Relaxed surfaces of Ti7B8In2Ga2 (Pmn21)

Miller indices refer to the conventional cell with roughly a = 3.0 Å, b = 28.9 Å, c = 5.3 Å. A slab's termination, or an adsorbate's site, needn't be the most stable one. Unless it was free, the lattice is the bulk crystal's, which may come from another functional.

A (010) slab with In4 beyond the crystal's formula (B32Ga8In12Ti28), relaxed in r2SCAN:
80
Lattice="3.0498 0 0 0 10.5488 0 0 0 45.9927" pbc="T T F"
In 3.048 9.994 7.314
In 1.537 2.636 7.365
In 1.525 0.835 9.796
In 1.527 6.197 9.772
Ga 0.002 3.599 9.935
Ga 0.002 8.742 9.965
Ti 1.526 2.641 12.134
Ti 0.001 5.261 12.162
Ti 1.526 7.909 12.163
Ti 0.001 10.522 12.159
B 1.526 0.869 13.683
B 0.001 1.749 13.683
B 0.001 3.509 13.696
B 1.526 4.387 13.704
B 1.526 6.142 13.697
B 0.001 7.022 13.7
B 0.001 8.782 13.708
B 1.526 9.66 13.713
Ti 1.526 2.606 15.218
Ti 1.526 7.881 15.231
Ti 0.001 0.017 15.252
Ti 0.001 5.284 15.255
In 0.001 3.489 17.547
Ga 1.526 0.873 17.55
Ga 1.526 6.145 17.553
In 0.001 8.769 17.551
Ti 0 0.011 19.84
Ti 0 5.285 19.839
Ti 1.525 2.609 19.869
Ti 1.525 7.884 19.869
B 1.525 0.868 21.385
B 0 1.748 21.378
B 0 3.509 21.379
B 1.525 4.387 21.364
B 1.525 6.142 21.385
B 0 7.023 21.377
B 0 8.784 21.379
B 1.525 9.661 21.364
Ti 1.525 2.628 22.997
Ti 0 5.265 22.995
Ti 1.525 7.902 22.997
Ti 0 10.54 22.996
B 1.525 0.872 24.614
B 0 1.75 24.628
B 0 3.505 24.608
B 1.525 4.386 24.615
B 1.525 6.147 24.614
B 0 7.024 24.628
B 0 8.779 24.608
B 1.525 9.66 24.615
Ti 0 5.247 26.124
Ti 0 10.521 26.123
Ti 1.525 2.649 26.153
Ti 1.525 7.922 26.153
In 1.524 0.858 28.442
Ga 3.049 3.51 28.443
In 1.524 6.126 28.446
Ga 3.049 8.782 28.44
Ti 1.524 2.654 30.741
Ti 1.524 7.921 30.738
Ti 3.049 5.243 30.774
Ti 3.049 10.519 30.761
B 1.524 0.87 32.284
B 3.049 1.748 32.28
B 3.049 3.506 32.309
B 1.524 4.386 32.31
B 1.524 6.146 32.296
B 3.049 7.024 32.288
B 3.049 8.779 32.296
B 1.524 9.66 32.292
Ti 1.524 2.611 33.834
Ti 1.524 7.898 33.831
Ti 3.048 10.546 33.83
Ti 3.049 5.279 33.858
Ga 1.523 0.831 36.028
Ga 1.523 6.236 36.058
In 3.049 3.472 36.196
In 3.048 8.835 36.221
In 3.035 5.273 38.628
In 1.527 2.083 38.678

A (010) slab with B8In4Ti7 beyond the crystal's formula (B64Ga14In18Ti56), relaxed in r2SCAN:
152
Lattice="3.0498 0 0 0 10.5488 0 0 0 74.9029" pbc="T T F"
In 1.525 0.998 9.724
In 1.525 6.036 9.734
In 0 8.79 9.726
Ga 0 3.505 10.015
Ti 0 0.015 12.154
Ti 1.525 2.658 12.174
Ti 0 5.272 12.177
Ti 1.525 7.908 12.152
B 1.525 0.884 13.696
B 0 1.765 13.707
B 0 3.526 13.722
B 1.525 4.404 13.731
B 1.525 6.159 13.702
B 0 7.04 13.701
B 0 8.8 13.693
B 1.525 9.677 13.7
Ti 1.525 2.62 15.239
Ti 1.525 7.904 15.226
Ti 0 0.024 15.254
Ti 0 5.309 15.269
Ga 1.525 0.885 17.557
In 0 3.509 17.559
Ga 1.525 6.165 17.561
In 0 8.782 17.553
Ti 0 0.027 19.845
Ti 0 5.302 19.846
Ti 1.525 2.625 19.875
Ti 1.525 7.9 19.875
B 1.525 0.883 21.39
B 0 1.764 21.383
B 0 3.525 21.384
B 1.525 4.403 21.37
B 1.525 6.158 21.391
B 0 7.039 21.383
B 0 8.8 21.384
B 1.525 9.677 21.37
Ti 0 0.006 23.001
Ti 1.525 2.644 23.002
Ti 0 5.281 23.001
Ti 1.525 7.918 23.002
B 1.525 0.888 24.619
B 0 1.765 24.633
B 0 3.52 24.613
B 1.525 4.401 24.62
B 1.525 6.162 24.619
B 0 7.04 24.633
B 0 8.795 24.613
B 1.525 9.676 24.62
Ti 0 5.262 26.128
Ti 0 10.537 26.128
Ti 1.525 2.664 26.157
Ti 1.525 7.938 26.157
In 1.525 0.87 28.448
Ga 0 3.525 28.445
In 1.525 6.145 28.448
Ga 0 8.799 28.445
Ti 1.525 2.666 30.742
Ti 1.525 7.94 30.742
Ti 0 5.258 30.771
Ti 0 10.533 30.771
B 1.525 0.887 32.287
B 0 1.765 32.285
B 0 3.519 32.302
B 1.525 4.4 32.302
B 1.525 6.161 32.287
B 0 7.039 32.286
B 0 8.793 32.302
B 1.525 9.674 32.302
Ti 0 0.013 33.835
Ti 1.525 2.634 33.838
Ti 0 5.288 33.835
Ti 1.525 7.908 33.838
Ga 1.525 0.881 35.972
Ga 1.525 6.155 35.972
In 0 3.531 36.261
In 0 8.805 36.261
In 1.525 0.888 38.64
In 1.525 6.162 38.64
Ga 0 3.512 38.93
Ga 0 8.786 38.93
Ti 1.525 2.641 41.067
Ti 0 5.261 41.064
Ti 1.525 7.915 41.067
Ti 0 10.536 41.064
B 1.525 0.872 42.599
B 0 1.752 42.599
B 0 3.514 42.615
B 1.525 4.392 42.616
B 1.525 6.146 42.599
B 0 7.027 42.599
B 0 8.788 42.615
B 1.525 9.666 42.616
Ti 1.525 2.611 44.131
Ti 1.525 7.885 44.131
Ti 0 0.018 44.159
Ti 0 5.292 44.159
Ga 1.525 0.875 46.456
In 0 3.495 46.454
Ga 1.525 6.15 46.456
In 0 8.77 46.454
Ti 0 0.014 48.744
Ti 0 5.288 48.744
Ti 1.525 2.612 48.774
Ti 1.525 7.886 48.774
B 1.525 0.87 50.289
B 0 1.751 50.282
B 0 3.512 50.283
B 1.525 4.39 50.269
B 1.525 6.145 50.289
B 0 7.025 50.282
B 0 8.786 50.283
B 1.525 9.664 50.269
Ti 1.525 2.63 51.901
Ti 0 5.268 51.899
Ti 1.525 7.905 51.901
Ti 0 10.542 51.899
B 1.525 0.875 53.517
B 0 1.752 53.532
B 0 3.507 53.511
B 1.525 4.388 53.519
B 1.525 6.149 53.518
B 0 7.027 53.532
B 0 8.781 53.511
B 1.525 9.662 53.518
Ti 0 5.249 55.027
Ti 0 10.523 55.026
Ti 1.525 2.651 55.056
Ti 1.525 7.925 55.057
In 1.525 0.857 57.343
Ga 0 3.513 57.341
In 1.525 6.131 57.348
Ga 0 8.782 57.345
Ti 1.525 2.657 59.633
Ti 1.525 7.921 59.648
Ti 0 5.252 59.676
Ti 0 10.517 59.662
B 1.525 0.874 61.179
B 0 1.752 61.171
B 0 3.507 61.199
B 1.525 4.388 61.201
B 1.525 6.148 61.209
B 0 7.025 61.201
B 0 8.781 61.206
B 1.525 9.662 61.195
Ti 0 0.006 62.728
Ti 1.525 2.62 62.725
Ti 0 5.256 62.749
Ti 1.525 7.912 62.748
Ga 1.525 0.853 64.887
In 0 3.384 65.167
In 1.525 6.138 65.175
In 0 8.895 65.178

A (010) slab with B8In4Ti7 beyond the crystal's formula (B32Ga6In10Ti28), relaxed in r2SCAN:
76
Lattice="3.0498 0 0 0 5.2744 0 0 0 74.9029" pbc="T T F"
In 1.525 0.873 9.729
In 0 3.51 9.727
Ti 1.525 2.634 12.162
Ti 0 5.266 12.164
B 1.525 0.871 13.696
B 0 1.752 13.7
B 0 3.512 13.703
B 1.525 4.39 13.713
Ti 1.525 2.611 15.229
Ti 0 0.016 15.257
Ga 1.525 0.875 17.555
In 0 3.496 17.552
Ti 0 0.014 19.843
Ti 1.525 2.613 19.872
B 1.525 0.871 21.387
B 0 1.751 21.38
B 0 3.512 21.381
B 1.525 4.39 21.367
Ti 1.525 2.631 22.999
Ti 0 5.268 22.998
B 1.525 0.875 24.616
B 0 1.753 24.63
B 0 3.508 24.61
B 1.525 4.389 24.617
Ti 0 5.25 26.125
Ti 1.525 2.651 26.154
In 1.525 0.858 28.446
Ga 0 3.513 28.444
Ti 1.525 2.654 30.742
Ti 0 5.247 30.77
B 1.525 0.876 32.287
B 0 1.754 32.286
B 0 3.508 32.303
B 1.525 4.389 32.302
Ti 0 0.002 33.836
Ti 1.525 2.623 33.839
Ga 1.525 0.872 35.972
In 0 3.522 36.261
In 1.525 0.885 38.642
Ga 0 3.51 38.93
Ti 1.525 2.639 41.067
Ti 0 5.26 41.064
B 1.525 0.871 42.6
B 0 1.751 42.6
B 0 3.513 42.616
B 1.525 4.391 42.617
Ti 1.525 2.61 44.133
Ti 0 0.017 44.161
Ga 1.525 0.875 46.459
In 0 3.496 46.457
Ti 0 0.014 48.749
Ti 1.525 2.613 48.778
B 1.525 0.871 50.293
B 0 1.751 50.286
B 0 3.512 50.287
B 1.525 4.39 50.273
Ti 1.525 2.631 51.905
Ti 0 5.268 51.904
B 1.525 0.875 53.522
B 0 1.753 53.536
B 0 3.508 53.516
B 1.525 4.389 53.523
Ti 0 5.25 55.031
Ti 1.525 2.651 55.06
Ga 0 3.512 57.348
In 1.525 0.859 57.351
Ti 1.525 2.653 59.646
Ti 0 5.248 59.674
B 1.525 0.875 61.2
B 0 1.753 61.19
B 0 3.508 61.207
B 1.525 4.389 61.203
Ti 1.525 2.629 62.739
Ti 0 5.271 62.74
In 1.525 0.873 65.176
In 0 3.51 65.174

A (010) slab with B8In6Ti7 beyond the crystal's formula (B64Ga14In20Ti56), relaxed in r2SCAN:
154
Lattice="3.0498 0 0 0 10.5488 0 0 0 74.9029" pbc="T T F"
In 0 4.359 7.361
In 1.525 0.939 9.734
In 1.525 6.074 9.688
In 0 8.802 9.714
Ga 0 3.421 10.002
Ti 0 5.267 12.147
Ti 1.525 7.918 12.136
Ti 0 0.015 12.162
Ti 1.525 2.652 12.17
B 1.525 0.884 13.696
B 0 1.765 13.704
B 0 3.526 13.709
B 1.525 4.404 13.711
B 1.525 6.158 13.679
B 0 7.037 13.679
B 0 8.798 13.686
B 1.525 9.676 13.699
Ti 1.525 2.624 15.23
Ti 0 5.308 15.25
Ti 1.525 7.897 15.212
Ti 0 0.022 15.25
Ga 1.525 0.885 17.55
In 0 3.509 17.549
Ga 1.525 6.161 17.548
In 0 8.777 17.543
Ti 0 0.023 19.836
Ti 0 5.298 19.837
Ti 1.525 2.622 19.866
Ti 1.525 7.896 19.866
B 1.525 0.88 21.382
B 0 1.76 21.374
B 0 3.522 21.376
B 1.525 4.399 21.361
B 1.525 6.154 21.382
B 0 7.035 21.375
B 0 8.796 21.376
B 1.525 9.674 21.361
Ti 0 0.003 22.993
Ti 1.525 2.64 22.994
Ti 0 5.277 22.993
Ti 1.525 7.914 22.994
B 1.525 0.884 24.611
B 0 1.761 24.625
B 0 3.517 24.605
B 1.525 4.397 24.612
B 1.525 6.158 24.611
B 0 7.036 24.625
B 0 8.791 24.605
B 1.525 9.672 24.612
Ti 1.525 2.659 26.15
Ti 0 5.258 26.12
Ti 1.525 7.934 26.15
Ti 0 10.533 26.12
In 1.525 0.864 28.442
Ga 0 3.518 28.44
In 1.525 6.139 28.442
Ga 0 8.793 28.44
Ti 1.525 2.658 30.738
Ti 1.525 7.932 30.738
Ti 0 5.25 30.767
Ti 0 10.525 30.767
B 1.525 0.879 32.283
B 0 1.756 32.282
B 0 3.511 32.298
B 1.525 4.392 32.298
B 1.525 6.153 32.283
B 0 7.031 32.282
B 0 8.785 32.298
B 1.525 9.666 32.298
Ti 0 0.005 33.831
Ti 1.525 2.625 33.835
Ti 0 5.279 33.831
Ti 1.525 7.9 33.835
Ga 1.525 0.873 35.97
Ga 1.525 6.147 35.97
In 0 3.523 36.259
In 0 8.797 36.259
In 1.525 0.873 38.64
In 1.525 6.147 38.64
Ga 0 3.497 38.93
Ga 0 8.772 38.93
Ti 1.525 2.626 41.068
Ti 0 5.246 41.065
Ti 1.525 7.9 41.068
Ti 0 10.52 41.065
B 1.525 0.856 42.601
B 0 1.737 42.601
B 0 3.499 42.616
B 1.525 4.376 42.618
B 1.525 6.131 42.601
B 0 7.011 42.601
B 0 8.773 42.616
B 1.525 9.651 42.618
Ti 1.525 2.595 44.133
Ti 1.525 7.87 44.133
Ti 0 0.002 44.161
Ti 0 5.277 44.161
Ga 1.525 0.858 46.46
In 0 3.479 46.457
Ga 1.525 6.133 46.46
In 0 8.753 46.457
Ti 0 5.27 48.75
Ti 0 10.544 48.75
Ti 1.525 2.594 48.779
Ti 1.525 7.868 48.779
B 1.525 0.852 50.295
B 0 1.733 50.288
B 0 3.494 50.288
B 1.525 4.371 50.274
B 1.525 6.126 50.295
B 0 7.007 50.288
B 0 8.768 50.288
B 1.525 9.646 50.274
Ti 1.525 2.612 51.907
Ti 0 5.249 51.905
Ti 1.525 7.886 51.907
Ti 0 10.524 51.905
B 1.525 0.856 53.524
B 0 1.734 53.538
B 0 3.489 53.517
B 1.525 4.37 53.525
B 1.525 6.131 53.524
B 0 7.008 53.538
B 0 8.763 53.518
B 1.525 9.644 53.525
Ti 0 5.231 55.033
Ti 0 10.505 55.033
Ti 1.525 2.633 55.062
Ti 1.525 7.906 55.063
Ga 0 8.767 57.35
In 1.525 0.842 57.35
Ga 0 3.494 57.351
In 1.525 6.109 57.356
Ti 1.525 2.64 59.649
Ti 1.525 7.903 59.649
Ti 0 5.229 59.687
Ti 0 10.505 59.669
B 1.525 0.858 61.19
B 0 1.736 61.189
B 0 3.489 61.22
B 1.525 4.369 61.22
B 1.525 6.13 61.213
B 0 7.008 61.201
B 0 8.764 61.203
B 1.525 9.646 61.195
Ti 1.525 7.895 62.737
Ti 0 10.532 62.729
Ti 1.525 2.598 62.753
Ti 0 5.25 62.764
Ga 1.525 0.752 64.897
In 0 3.407 65.211
In 1.525 6.134 65.185
In 0 8.819 65.164
In 1.525 1.693 67.538
